Relaxed structures: R-3m SrNiF6(11-20) on P42/mnm TiO2(100)

2 cells of SrNiF6(11-20) on 4 of TiO2(100), with [1-102] along [001]; the film is strained by +5.0% and −3.7% in the plane and −1.1% along its normal. The learned potential PET-MAD placed the film on the substrate, for up to three pairs of terminations. DFT then relaxed up to 6 Å on each side of the interface, with the rest of the substrate held and the rest of the film rigid, and the same atoms of each slab alone.

The interface (72 F, 12 Ni, 64 O, 12 Sr and 32 Ti atoms), relaxed in r2SCAN+rVV10:
192
Lattice="-5.9148 0 0 -2.9574 -9.175 0 0 0 53.76" pbc="T T F"
O -5.917 -7.46 7.163
O -2.959 -7.46 7.163
O -5.917 -2.873 7.163
O -2.959 -2.873 7.163
Ti -7.397 -6.964 8.138
Ti -4.44 -6.964 8.138
Ti -4.44 -2.377 8.138
Ti -1.482 -2.377 8.138
O -5.912 -5.762 8.92
O -2.955 -5.762 8.92
O -5.912 -1.175 8.92
O -2.955 -1.175 8.92
O -7.393 -8.17 9.507
O -4.435 -8.17 9.507
O -4.435 -3.583 9.507
O -1.478 -3.583 9.507
Ti -5.925 -4.62 10.38
Ti -2.967 -4.62 10.38
Ti -5.925 -0.033 10.38
Ti -2.967 -0.033 10.38
O -7.394 -5.435 11.275
O -4.437 -5.435 11.275
O -4.437 -0.848 11.275
O -1.479 -0.848 11.275
O -5.914 -7.725 11.789
O -2.957 -7.725 11.789
O -5.914 -3.138 11.789
O -2.957 -3.138 11.789
Ti -7.393 -6.881 12.693
Ti -4.436 -6.881 12.693
Ti -4.436 -2.294 12.693
Ti -1.479 -2.294 12.693
O -5.915 -5.983 13.591
O -2.957 -5.983 13.591
O -5.915 -1.396 13.591
O -2.957 -1.396 13.591
O -7.393 -8.277 14.089
O -4.436 -8.277 14.089
O -4.436 -3.689 14.089
O -1.479 -3.689 14.089
Ti -5.915 -4.588 14.987
Ti -2.957 -4.588 14.987
Ti -2.957 0 14.987
Ti 0 0 14.987
O -7.394 -5.485 15.885
O -4.436 -5.485 15.885
O -4.436 -0.898 15.885
O -1.479 -0.898 15.885
O -5.915 -7.779 16.383
O -2.957 -7.779 16.383
O -5.915 -3.192 16.383
O -2.957 -3.192 16.383
Ti -7.393 -6.881 17.281
Ti -4.436 -6.881 17.281
Ti -4.436 -2.294 17.281
Ti -1.479 -2.294 17.281
O -5.915 -5.983 18.179
O -2.957 -5.983 18.179
O -5.915 -1.396 18.179
O -2.957 -1.396 18.179
O -7.393 -8.277 18.677
O -4.436 -8.277 18.677
O -4.436 -3.689 18.677
O -1.479 -3.689 18.677
Ti -5.915 -4.588 19.575
Ti -2.957 -4.588 19.575
Ti -2.957 0 19.575
Ti 0 0 19.575
O -7.395 -5.452 20.463
O -4.435 -5.459 20.457
O -4.441 -0.877 20.451
O -1.47 -0.868 20.475
O -5.916 -7.763 21.012
O -2.952 -7.742 20.998
O -5.93 -3.17 21.013
O -2.945 -3.171 21.006
Ti -7.396 -6.904 21.898
Ti -4.415 -6.898 21.885
Ti -4.449 -2.327 21.891
Ti -1.485 -2.324 21.895
O -5.883 -5.853 22.674
O -2.984 -1.274 22.668
O -2.982 -5.849 22.754
O -5.895 -1.274 22.766
O -7.429 -8.064 23.339
O -4.396 -3.486 23.349
O -4.444 -8.06 23.384
O -1.478 -3.467 23.396
Ti -2.985 -0.082 24.035
Ti -5.888 -4.665 24.052
Ti -2.922 -4.675 24.218
Ti -0.054 -0.086 24.197
O -7.312 -5.436 24.877
O -1.57 -0.798 24.921
O -4.47 -5.211 25.134
O -4.408 -0.612 25.109
F -3.592 -7.786 26.242
F -2.604 -3.332 26.182
F -6.189 -1.037 26.964
F -2.124 -5.748 27.097
F -6.247 -3.961 27.181
F -7.545 -8.404 27.665
Sr -5.546 -6.242 27.735
Ni -2.027 -4.122 27.717
F -5.144 -8.84 27.822
Ni -3.377 -8.67 27.781
Sr -3.986 -1.621 27.752
F -3.738 -4.198 28.147
F -1.91 -2.544 28.563
F -3.541 -7.183 28.768
F -7.383 -4.927 29.182
F -0.151 -0.451 29.24
F -6.576 -7.324 30
F -5.15 -2.764 29.99
F -4.774 -5.321 30.099
F -3.217 -0.693 30.06
F -3.119 -3.756 31.122
F -4.57 -8.331 31.185
Sr -2.625 -6.255 31.231
Ni -6.321 -8.555 31.259
Ni -4.871 -3.979 31.258
Sr -1.14 -1.666 31.259
F -8.063 -8.744 31.369
F -6.612 -4.163 31.411
F -6.436 -7.272 32.478
F -4.639 -5.236 32.477
F -4.958 -2.685 32.478
F -3.161 -0.648 32.477
F -3.48 -7.27 33.508
F -7.591 -5.236 33.507
F -2.002 -2.683 33.508
F -6.113 -0.649 33.507
F -5.072 -8.738 34.733
Ni -3.319 -8.547 34.732
F -7.48 -8.359 34.733
Sr -5.535 -6.253 34.733
F -3.593 -4.151 34.733
Ni -1.84 -3.96 34.732
F -6.001 -3.772 34.733
Sr -4.057 -1.665 34.733
F -3.479 -7.272 35.96
F -7.597 -5.236 35.959
F -2 -2.685 35.96
F -6.118 -0.648 35.959
F -6.438 -7.27 36.989
F -4.634 -5.236 36.989
F -4.959 -2.683 36.989
F -3.155 -0.649 36.989
F -8.029 -8.738 38.214
Ni -6.276 -8.547 38.214
F -4.522 -8.359 38.215
Sr -2.578 -6.253 38.215
F -6.551 -4.151 38.214
Ni -4.798 -3.96 38.214
F -3.044 -3.772 38.215
Sr -1.099 -1.665 38.215
F -6.436 -7.272 39.441
F -4.639 -5.236 39.44
F -4.958 -2.685 39.441
F -3.161 -0.648 39.44
F -3.48 -7.27 40.471
F -7.591 -5.236 40.471
F -2.002 -2.683 40.471
F -6.113 -0.649 40.471
F -5.064 -8.771 41.708
Ni -3.314 -8.546 41.689
F -7.478 -8.326 41.689
Sr -5.543 -6.262 41.726
F -3.585 -4.183 41.708
Ni -1.835 -3.958 41.689
F -5.999 -3.739 41.689
Sr -4.064 -1.674 41.726
F -3.508 -7.28 42.92
F -7.549 -5.217 42.924
F -2.03 -2.692 42.92
F -6.07 -0.629 42.924
F -6.533 -7.31 44.028
F -4.58 -5.22 44.043
F -5.055 -2.722 44.028
F -3.101 -0.633 44.043
Sr -2.586 -6.249 45.123
Sr -1.108 -1.662 45.123
F -8.032 -8.861 45.336
Ni -6.286 -8.548 45.305
F -4.537 -8.235 45.302
F -6.554 -4.274 45.336
Ni -4.807 -3.96 45.305
F -3.059 -3.647 45.302
F -6.585 -7.285 46.497
F -4.485 -5.205 46.511
F -5.107 -2.698 46.497
F -3.006 -0.617 46.511

The strained slab of R-3m SrNiF6(11-20) alone (72 F, 12 Ni and 12 Sr atoms), relaxed in r2SCAN+rVV10:
96
Lattice="-5.9148 0 0 -2.9574 -9.175 0 0 0 33.6" pbc="T T F"
F -3.654 -7.483 6.835
F -7.474 -5.394 6.803
F -2.175 -2.895 6.835
F -5.993 -0.806 6.803
F -5.122 -9.06 7.971
Ni -3.37 -8.753 8.019
F -7.535 -8.442 8.05
F -3.643 -4.472 7.971
Ni -1.891 -4.165 8.02
F -6.056 -3.855 8.051
Sr -5.576 -6.444 8.181
Sr -4.096 -1.856 8.181
F -3.633 -7.523 9.297
F -7.587 -5.438 9.266
F -2.154 -2.935 9.298
F -6.108 -0.851 9.267
F -6.491 -7.473 10.376
F -4.629 -5.413 10.364
F -5.012 -2.885 10.376
F -3.15 -0.826 10.364
F -8.061 -8.955 11.579
Ni -6.31 -8.744 11.6
F -4.559 -8.54 11.618
Sr -2.624 -6.46 11.551
F -6.582 -4.367 11.578
Ni -4.831 -4.156 11.6
F -3.08 -3.953 11.617
Sr -1.145 -1.873 11.551
F -6.48 -7.472 12.817
F -4.683 -5.435 12.815
F -5.002 -2.884 12.817
F -3.204 -0.848 12.815
F -3.524 -7.47 13.846
F -7.635 -5.436 13.846
F -2.045 -2.883 13.846
F -6.157 -0.848 13.846
F -5.116 -8.938 15.071
Ni -3.363 -8.747 15.071
F -7.524 -8.559 15.071
Sr -5.579 -6.452 15.071
F -3.637 -4.351 15.071
Ni -1.884 -4.159 15.071
F -6.045 -3.971 15.071
Sr -4.101 -1.865 15.071
F -3.523 -7.472 16.298
F -7.641 -5.435 16.297
F -2.044 -2.884 16.298
F -6.162 -0.848 16.297
F -6.482 -7.47 17.328
F -4.678 -5.436 17.327
F -5.003 -2.883 17.328
F -3.199 -0.848 17.327
F -8.073 -8.938 18.553
Ni -6.32 -8.747 18.552
F -4.566 -8.559 18.553
Sr -2.622 -6.452 18.553
F -6.594 -4.351 18.553
Ni -4.841 -4.159 18.552
F -3.088 -3.971 18.553
Sr -1.143 -1.865 18.553
F -6.48 -7.472 19.78
F -4.683 -5.435 19.778
F -5.002 -2.884 19.78
F -3.204 -0.848 19.778
F -3.524 -7.47 20.809
F -7.635 -5.436 20.809
F -2.045 -2.883 20.809
F -6.157 -0.848 20.809
F -5.108 -8.97 22.047
Ni -3.358 -8.745 22.027
F -7.522 -8.526 22.027
F -3.629 -4.383 22.047
Ni -1.879 -4.158 22.027
F -6.043 -3.938 22.027
Sr -5.587 -6.461 22.064
Sr -4.108 -1.874 22.064
F -3.552 -7.479 23.258
F -7.593 -5.416 23.262
F -2.074 -2.892 23.258
F -6.114 -0.829 23.262
F -6.577 -7.509 24.367
F -4.624 -5.42 24.381
F -5.099 -2.922 24.367
F -3.145 -0.832 24.381
Sr -2.63 -6.449 25.462
Sr -1.152 -1.861 25.462
Ni -6.329 -8.748 25.643
F -4.581 -8.435 25.64
Ni -4.851 -4.16 25.643
F -3.103 -3.847 25.64
F -8.076 -9.06 25.675
F -6.598 -4.473 25.675
F -6.629 -7.485 26.835
F -4.529 -5.404 26.849
F -5.151 -2.898 26.835
F -3.05 -0.817 26.849
